Relaxed structures: P-6m2 InSe(0001) on C2/c SrAl4O7(100)

7 cells of InSe(0001) on 2 of SrAl4O7(100), with [5-4-10] along [01-1]; the film is strained by +3.9% and −2.3% in the plane and −0.4% along its normal. The learned potential PET-MAD placed the film on the substrate, for up to three pairs of terminations. DFT then relaxed up to 6 Å on each side of the interface, with the rest of the substrate held and the rest of the film rigid, and the same atoms of each slab alone.

The interface (48 Al, 56 In, 84 O, 56 Se and 12 Sr atoms), relaxed in r2SCAN+rVV10:
256
Lattice="5.5341 9.0115 0 -5.5341 9.0115 0 0 0 64" pbc="T T F"
O -2.176 8.813 6.594
O 3.358 8.813 6.594
Sr -1.154 6.594 6.883
Sr -1.154 15.606 6.883
O -0.379 2.238 7.562
O -2.256 4.504 7.555
O -0.379 11.249 7.562
O -2.256 13.515 7.555
O 0.365 4.993 7.715
Al -1.138 9.763 7.693
Al 4.396 9.763 7.693
O 0.365 14.004 7.715
Al -3.488 8.602 7.851
Al 2.046 8.602 7.851
Al -0.802 3.768 8.173
O -3.183 6.946 8.2
O 2.351 6.946 8.2
Al -0.802 12.779 8.173
Al 1.942 5.259 8.337
O 0.226 8.619 8.309
Al 1.942 14.27 8.337
O 0.226 17.631 8.309
O -2.583 9.826 8.767
O 2.951 9.826 8.767
O -0.95 3.908 10.009
O 1.818 4.798 10.05
O -0.95 12.92 10.009
O 1.818 13.81 10.05
Al 0.209 8.197 10.195
Al 0.209 17.208 10.195
Al -2.553 9.805 10.497
Al 2.981 9.805 10.497
O -0.315 6.613 10.668
O -0.315 15.625 10.668
Al 0.226 4.976 10.861
O -3.791 8.633 10.914
O 1.743 8.633 10.914
O -0.965 9.263 10.944
O 4.569 9.262 10.944
Al -2.491 12.907 10.945
Al 3.043 12.907 10.945
Al 0.226 13.987 10.861
O -2.985 11.293 11.212
O 2.549 11.293 11.212
Sr 0.548 1.714 12.435
O 0.548 4.277 12.435
O -2.219 4.734 12.435
Sr -2.219 7.298 12.435
Sr 3.315 7.298 12.435
Sr 0.548 10.725 12.435
O 0.548 13.289 12.435
O -2.219 13.746 12.435
O -0.667 8.661 13.921
O 4.867 8.661 13.921
O -3.434 9.362 13.921
O 2.1 9.362 13.921
O -1.319 2.335 14
Al -1.861 3.968 13.955
Al 0.906 5.043 13.955
O -4.086 6.676 14
O 1.448 6.676 14
O -1.319 11.347 14
Al -1.861 12.98 13.955
Al 0.906 14.055 13.955
Al -4.627 8.228 14.539
Al 0.907 8.228 14.539
Al -1.86 9.795 14.539
Al 3.674 9.795 14.539
O 2.083 4.002 14.813
O -0.684 5.009 14.813
O 2.083 13.014 14.813
O -0.684 14.021 14.813
O -4.72 8.508 16.306
O 0.814 8.508 16.306
O -1.953 9.515 16.306
O 3.581 9.515 16.306
Al 1.991 3.722 16.58
Al -0.776 5.29 16.58
Al 1.991 12.733 16.58
Al -0.776 14.301 16.58
O -1.318 6.841 17.119
O -4.085 11.182 17.119
O 1.449 11.182 17.119
O -1.318 15.853 17.119
O -1.97 4.156 17.198
O 0.797 4.856 17.198
Al -0.775 8.474 17.164
Al 4.759 8.474 17.164
Al -3.542 9.549 17.164
Al 1.992 9.549 17.164
O -1.97 13.167 17.198
O 0.797 13.867 17.198
Sr -0.418 2.792 18.684
Sr -3.185 6.22 18.684
Sr 2.349 6.22 18.684
O -3.185 8.783 18.684
O 2.349 8.783 18.684
O -0.418 9.24 18.684
O 5.116 9.24 18.684
Sr -0.418 11.803 18.684
O -2.41 11.234 19.914
O 3.116 11.228 19.9
O 1.106 4.262 20.165
O -1.605 4.875 20.196
Al -2.916 9.621 20.175
Al 2.617 9.616 20.175
O 1.104 13.277 20.168
O -1.608 13.899 20.209
Al -0.098 8.549 20.256
Al -0.104 17.567 20.267
O 0.447 6.91 20.428
O 0.445 15.93 20.483
Al -2.847 12.725 20.615
Al 2.687 12.719 20.607
Al -0.072 5.329 20.907
Al -0.073 14.334 20.92
O -1.688 8.721 21.065
O 3.837 8.718 21.081
O -4.464 9.634 21.116
O 1.076 9.616 21.121
O -2.826 12.706 22.348
O 2.72 12.676 22.338
O -0.092 4.879 22.776
O -2.227 6.546 22.85
Al -1.812 8.233 22.769
Al 3.713 8.267 22.8
O -0.094 13.873 22.798
O 3.336 6.575 22.952
Al 0.925 9.728 22.96
Al -4.596 9.759 22.962
Al -1.9 4.908 23.238
Al -1.92 13.926 23.269
Al 1.262 3.761 23.418
O -0.236 8.494 23.391
Al 1.288 12.738 23.424
O -0.256 17.585 23.42
O -3.147 8.995 23.545
O 0.535 2.267 23.631
O 2.38 9.015 23.594
O 0.524 11.256 23.613
Sr 1.227 15.893 24.109
Sr 1.284 6.934 24.321
O 2.307 4.686 24.529
O 2.355 13.693 24.505
Se -0.537 5.131 26.822
Se 4.181 10.289 26.763
Se -2.932 11.504 26.8
Se 3.455 6.468 26.939
Se 0.27 8.983 26.895
Se 0.921 12.823 26.91
Se -3.696 7.689 27.081
In 1.818 4.674 28.037
In 3.315 12.429 28.035
In 2.615 8.668 28.148
In -4.611 9.957 28.115
In -0.678 11.14 28.143
In -1.284 7.277 28.17
In 0.204 14.967 28.234
In 1.77 4.71 30.87
In -1.39 7.285 30.941
In 2.561 8.586 30.925
In -4.565 9.874 30.907
In -0.614 11.144 30.921
In 3.352 12.444 30.874
In 0.176 15.014 30.975
Se -0.563 5.116 32.159
Se 3.39 6.404 32.159
Se -3.725 7.691 32.159
Se 0.228 8.978 32.159
Se 4.181 10.265 32.159
Se -2.935 11.553 32.159
Se 1.018 12.84 32.159
Se 1.785 4.695 35.281
Se -1.377 7.27 35.281
Se 2.575 8.557 35.281
Se -4.54 9.844 35.281
Se -0.587 11.132 35.281
Se 3.366 12.419 35.281
Se 0.204 14.994 35.281
In 0.165 3.005 36.529
In -2.997 5.58 36.529
In 0.956 6.867 36.529
In 4.909 8.155 36.529
In -2.206 9.442 36.529
In 1.747 10.729 36.529
In -1.416 13.304 36.529
In 0.165 3.011 39.319
In -2.998 5.586 39.319
In 0.955 6.873 39.319
In 4.908 8.16 39.319
In -2.207 9.448 39.319
In 1.746 10.735 39.319
In -1.416 13.31 39.319
Se 1.785 4.699 40.567
Se -1.377 7.274 40.567
Se 2.576 8.561 40.567
Se -4.539 9.849 40.567
Se -0.586 11.136 40.567
Se 3.366 12.423 40.567
Se 0.204 14.998 40.567
Se -0.563 5.112 43.689
Se 3.39 6.399 43.689
Se -3.726 7.686 43.689
Se 0.227 8.974 43.689
Se 4.18 10.261 43.689
Se -2.935 11.549 43.689
Se 1.018 12.836 43.689
In 1.767 4.711 44.937
In -1.395 7.286 44.937
In 2.558 8.573 44.937
In -4.557 9.86 44.937
In -0.604 11.148 44.937
In 3.349 12.435 44.937
In 0.186 15.01 44.937
In 1.767 4.716 47.726
In -1.395 7.291 47.726
In 2.558 8.579 47.726
In -4.558 9.866 47.726
In -0.605 11.153 47.726
In 3.348 12.441 47.726
In 0.186 15.015 47.726
Se -0.563 5.116 48.975
Se 3.39 6.404 48.975
Se -3.725 7.691 48.975
Se 0.228 8.978 48.975
Se 4.181 10.265 48.975
Se -2.935 11.553 48.975
Se 1.018 12.84 48.975
Se 1.785 4.695 52.097
Se -1.377 7.27 52.097
Se 2.575 8.557 52.097
Se -4.54 9.844 52.097
Se -0.587 11.132 52.097
Se 3.366 12.419 52.097
Se 0.204 14.994 52.097
In 0.165 3.005 53.346
In -2.997 5.58 53.346
In 0.956 6.867 53.346
In 4.909 8.155 53.346
In -2.206 9.442 53.346
In 1.747 10.729 53.346
In -1.416 13.304 53.346
In 0.158 3.008 56.135
In -3.004 5.582 56.135
In 0.949 6.87 56.135
In 4.902 8.157 56.135
In -2.214 9.444 56.135
In 1.739 10.732 56.135
In -1.423 13.306 56.135
Se 1.78 4.694 57.386
Se -1.382 7.269 57.386
Se 2.571 8.556 57.386
Se -4.544 9.844 57.386
Se -0.592 11.131 57.386
Se 3.361 12.418 57.386
Se 0.199 14.993 57.386

The strained slab of P-6m2 InSe(0001) alone (56 In and 56 Se atoms), relaxed in r2SCAN+rVV10:
112
Lattice="5.5341 9.0115 0 -5.5341 9.0115 0 0 0 44.8" pbc="T T F"
Se -0.552 5.113 7.14
Se 3.4 6.402 7.14
Se -3.714 7.688 7.141
Se 0.239 8.975 7.142
Se 4.192 10.264 7.139
Se -2.924 11.55 7.142
Se 1.03 12.839 7.141
In 1.778 4.713 8.392
In -1.384 7.286 8.392
In 2.569 8.576 8.39
In -4.547 9.862 8.392
In -0.593 11.15 8.392
In 3.36 12.438 8.39
In 0.196 15.012 8.392
In 1.767 4.714 11.188
In -1.394 7.289 11.189
In 2.558 8.576 11.188
In -4.557 9.864 11.189
In -0.604 11.151 11.189
In 3.349 12.439 11.188
In 0.186 15.013 11.189
Se -0.561 5.115 12.434
Se 3.392 6.402 12.434
Se -3.723 7.69 12.434
Se 0.23 8.977 12.434
Se 4.183 10.264 12.434
Se -2.933 11.552 12.434
Se 1.02 12.839 12.434
Se 1.787 4.694 15.556
Se -1.376 7.269 15.556
Se 2.577 8.556 15.556
Se -4.538 9.843 15.556
Se -0.585 11.131 15.556
Se 3.368 12.418 15.556
Se 0.206 14.993 15.556
In 0.167 3.004 16.804
In -2.995 5.579 16.804
In 0.958 6.866 16.804
In 4.911 8.153 16.804
In -2.204 9.441 16.804
In 1.749 10.728 16.804
In -1.414 13.303 16.804
In 0.167 3.01 19.594
In -2.996 5.585 19.594
In 0.957 6.872 19.594
In 4.91 8.159 19.594
In -2.205 9.447 19.594
In 1.748 10.734 19.594
In -1.415 13.309 19.594
Se 1.787 4.698 20.842
Se -1.375 7.273 20.842
Se 2.578 8.56 20.842
Se -4.538 9.847 20.842
Se -0.585 11.135 20.842
Se 3.368 12.422 20.842
Se 0.206 14.997 20.842
Se -0.561 5.111 23.964
Se 3.392 6.398 23.964
Se -3.724 7.685 23.964
Se 0.229 8.973 23.964
Se 4.182 10.26 23.964
Se -2.933 11.547 23.964
Se 1.02 12.835 23.964
In 1.769 4.71 25.212
In -1.393 7.285 25.212
In 2.56 8.572 25.212
In -4.555 9.859 25.212
In -0.602 11.147 25.212
In 3.35 12.434 25.212
In 0.188 15.009 25.212
In 1.769 4.715 28.001
In -1.393 7.29 28.001
In 2.559 8.578 28.001
In -4.556 9.865 28.001
In -0.603 11.152 28.001
In 3.35 12.44 28.001
In 0.188 15.014 28.001
Se -0.561 5.115 29.25
Se 3.392 6.402 29.25
Se -3.723 7.69 29.25
Se 0.23 8.977 29.25
Se 4.183 10.264 29.25
Se -2.933 11.552 29.25
Se 1.02 12.839 29.25
Se 1.787 4.694 32.372
Se -1.376 7.269 32.372
Se 2.577 8.556 32.372
Se -4.538 9.843 32.372
Se -0.585 11.131 32.372
Se 3.368 12.418 32.372
Se 0.206 14.993 32.372
In 0.167 3.004 33.62
In -2.995 5.579 33.62
In 0.958 6.866 33.62
In 4.911 8.153 33.62
In -2.204 9.441 33.62
In 1.749 10.728 33.62
In -1.414 13.303 33.62
In 0.16 3.007 36.41
In -3.002 5.581 36.41
In 0.95 6.869 36.41
In 4.903 8.156 36.41
In -2.212 9.443 36.41
In 1.741 10.731 36.41
In -1.421 13.305 36.41
Se 1.782 4.693 37.661
Se -1.38 7.268 37.661
Se 2.573 8.555 37.661
Se -4.543 9.843 37.661
Se -0.59 11.13 37.661
Se 3.363 12.417 37.661
Se 0.201 14.992 37.661
